Relaxed crystal structures

TmPtSn (P-62m), relaxed in r2SCAN:
{"group": "P-62m", "cell": {"a": 7.434, "c": 3.948}, "sites": [["Tm", "3f", 0.4033, 0, 0], ["Pt", "1a", 0, 0, 0], ["Pt", "2d", "1/3", "2/3", 0.5], ["Sn", "3g", 0.7389, 0, 0.5]]}

TmMgPt (P-62m), relaxed in r2SCAN:
{"group": "P-62m", "cell": {"a": 7.239, "c": 4.056}, "sites": [["Tm", "3f", 0.4089, 0, 0], ["Pt", "1a", 0, 0, 0], ["Pt", "2d", "1/3", "2/3", 0.5], ["Mg", "3g", 0.7539, 0, 0.5]]}

TmScPt (Pnma), relaxed in r2SCAN:
{"group": "Pnma", "cell": {"a": 6.861, "b": 4.568, "c": 8.35}, "sites": [["Tm", "4c", 0.0152, 0.25, 0.6738], ["Sc", "4c", 0.1414, 0.25, 0.0745], ["Pt", "4c", 0.7513, 0.25, 0.0983]]}

LaScPt (I4/mmm), relaxed in r2SCAN:
{"group": "I4/mmm", "cell": {"a": 4.582, "c": 14.134}, "sites": [["La", "4e", 0, 0, 0.3162], ["Sc", "4c", 0, 0.5, 0], ["Pt", "4e", 0, 0, 0.1168]]}

TmScPt (I4/mmm), relaxed in r2SCAN:
{"group": "I4/mmm", "cell": {"a": 4.353, "c": 14.031}, "sites": [["Tm", "4e", 0, 0, 0.3192], ["Sc", "4c", 0, 0.5, 0], ["Pt", "4e", 0, 0, 0.1245]]}

BaCaPt (I4/mmm), relaxed in PBE:
{"group": "I4/mmm", "cell": {"a": 4.743, "c": 16.849}, "sites": [["Ba", "4e", 0, 0, 0.3194], ["Ca", "4c", 0, 0.5, 0], ["Pt", "4e", 0, 0, 0.1167]]}

CaScPt (I4/mmm), relaxed in r2SCAN:
{"group": "I4/mmm", "cell": {"a": 4.393, "c": 14.911}, "sites": [["Ca", "4e", 0, 0, 0.3181], ["Sc", "4c", 0, 0.5, 0], ["Pt", "4e", 0, 0, 0.1114]]}

LaZrPt (I4/mmm), relaxed in PBE:
{"group": "I4/mmm", "cell": {"a": 4.523, "c": 14.794}, "sites": [["La", "4e", 0, 0, 0.3166], ["Zr", "4c", 0, 0.5, 0], ["Pt", "4e", 0, 0, 0.1197]]}

PrScPt (I4/mmm), no spin, relaxed in r2SCAN:
{"group": "I4/mmm", "cell": {"a": 4.57, "c": 28.06}, "sites": [["Pr", "4e", 0, 0, 0.4077], ["Pr", "4e", 0, 0, 0.158], ["Sc", "4c", 0, 0.5, 0], ["Sc", "4d", 0, 0.5, 0.25], ["Pt", "4e", 0, 0, 0.0577], ["Pt", "4e", 0, 0, 0.3037]]}

PrScPt (I4/mmm), relaxed in r2SCAN:
{"group": "I4/mmm", "cell": {"a": 4.569, "c": 28.059}, "sites": [["Pr", "4e", 0, 0, 0.4078], ["Pr", "4e", 0, 0, 0.158], ["Sc", "4c", 0, 0.5, 0], ["Sc", "4d", 0, 0.5, 0.25], ["Pt", "4e", 0, 0, 0.0576], ["Pt", "4e", 0, 0, 0.3038]]}

ScZrPt (Fmmm), relaxed in r2SCAN:
{"group": "Fmmm", "cell": {"a": 9.135, "b": 9.564, "c": 5.644}, "sites": [["Zr", "8g", 0.1705, 0, 0], ["Sc", "8h", 0, 0.3345, 0], ["Pt", "8f", 0.25, 0.25, 0.25]]}

ThPtIn (P-62m), relaxed in r2SCAN:
{"group": "P-62m", "cell": {"a": 7.588, "c": 4.204}, "sites": [["Th", "3f", 0.4137, 0, 0], ["Pt", "1a", 0, 0, 0], ["Pt", "2d", "1/3", "2/3", 0.5], ["In", "3g", 0.7534, 0, 0.5]]}

LaScPt (I4/mmm), relaxed in BEEF-vdW:
{"group": "I4/mmm", "cell": {"a": 4.575, "c": 14.495}, "sites": [["La", "4e", 0, 0, 0.3179], ["Sc", "4c", 0, 0.5, 0], ["Pt", "4e", 0, 0, 0.1166]]}
